Relaxed crystal structures

La2Co3Si5 (Ibam), relaxed in r2SCAN:
{"group": "Ibam", "cell": {"a": 9.73, "b": 11.524, "c": 5.756}, "sites": [["La", "8j", 0.2589, 0.3703, 0], ["Co", "8j", 0.114, 0.1336, 0], ["Co", "4b", 0.5, 0, 0.25], ["Si", "4a", 0, 0, 0.25], ["Si", "8g", 0, 0.2568, 0.25], ["Si", "8j", 0.3573, 0.1069, 0]]}

AcCoSi (P213), relaxed in r2SCAN:
{"group": "P2_13", "cell": {"a": 6.326}, "sites": [["Ac", "4a", 0.1531, 0.1531, 0.1531], ["Co", "4a", 0.4134, 0.4134, 0.4134], ["Si", "4a", 0.8491, 0.8491, 0.8491]]}

Co3Si6H (P-3m1), relaxed in r2SCAN:
{"group": "P-3m1", "cell": {"a": 3.803, "c": 19.005}, "sites": [["Co", "2d", "1/3", "2/3", 0.0802], ["Co", "2c", 0, 0, 0.2407], ["Co", "2d", "1/3", "2/3", 0.6], ["Si", "2d", "1/3", "2/3", 0.9591], ["Si", "2c", 0, 0, 0.1192], ["Si", "2d", "1/3", "2/3", 0.2009], ["Si", "2d", "1/3", "2/3", 0.7215], ["Si", "2c", 0, 0, 0.3602], ["Si", "2d", "1/3", "2/3", 0.4277], ["H", "2d", "1/3", "2/3", 0.5136]]}

Co3Si6H (R-3m), relaxed in r2SCAN:
{"group": "R-3m", "cell": {"a": 3.812, "c": 61.531}, "sites": [["Co", "6c", 0, 0, 0.6914], ["Co", "6c", 0, 0, 0.0744], ["Co", "6c", 0, 0, 0.454], ["Si", "6c", 0, 0, 0.3461], ["Si", "6c", 0, 0, 0.0366], ["Si", "6c", 0, 0, 0.7284], ["Si", "6c", 0, 0, 0.4179], ["Si", "6c", 0, 0, 0.1122], ["Si", "6c", 0, 0, 0.7984], ["H", "6c", 0, 0, 0.8228]]}

Co3Si5P (P-3m1), relaxed in r2SCAN:
{"group": "P-3m1", "cell": {"a": 3.759, "c": 18.369}, "sites": [["Co", "2d", "1/3", "2/3", 0.0836], ["Co", "2c", 0, 0, 0.2518], ["Co", "2d", "1/3", "2/3", 0.5777], ["Si", "2d", "1/3", "2/3", 0.9583], ["Si", "2c", 0, 0, 0.1255], ["Si", "2d", "1/3", "2/3", 0.2081], ["Si", "2d", "1/3", "2/3", 0.7082], ["Si", "2c", 0, 0, 0.3736], ["P", "2d", "1/3", "2/3", 0.4539]]}

Co3Si5Sb (P-3m1), relaxed in r2SCAN:
{"group": "P-3m1", "cell": {"a": 3.787, "c": 20.747}, "sites": [["Co", "2d", "1/3", "2/3", 0.0734], ["Co", "2c", 0, 0, 0.2207], ["Co", "2d", "1/3", "2/3", 0.6334], ["Si", "2d", "1/3", "2/3", 0.9625], ["Si", "2c", 0, 0, 0.1098], ["Si", "2d", "1/3", "2/3", 0.1841], ["Si", "2d", "1/3", "2/3", 0.7425], ["Si", "2c", 0, 0, 0.3307], ["Sb", "2d", "1/3", "2/3", 0.4253]]}
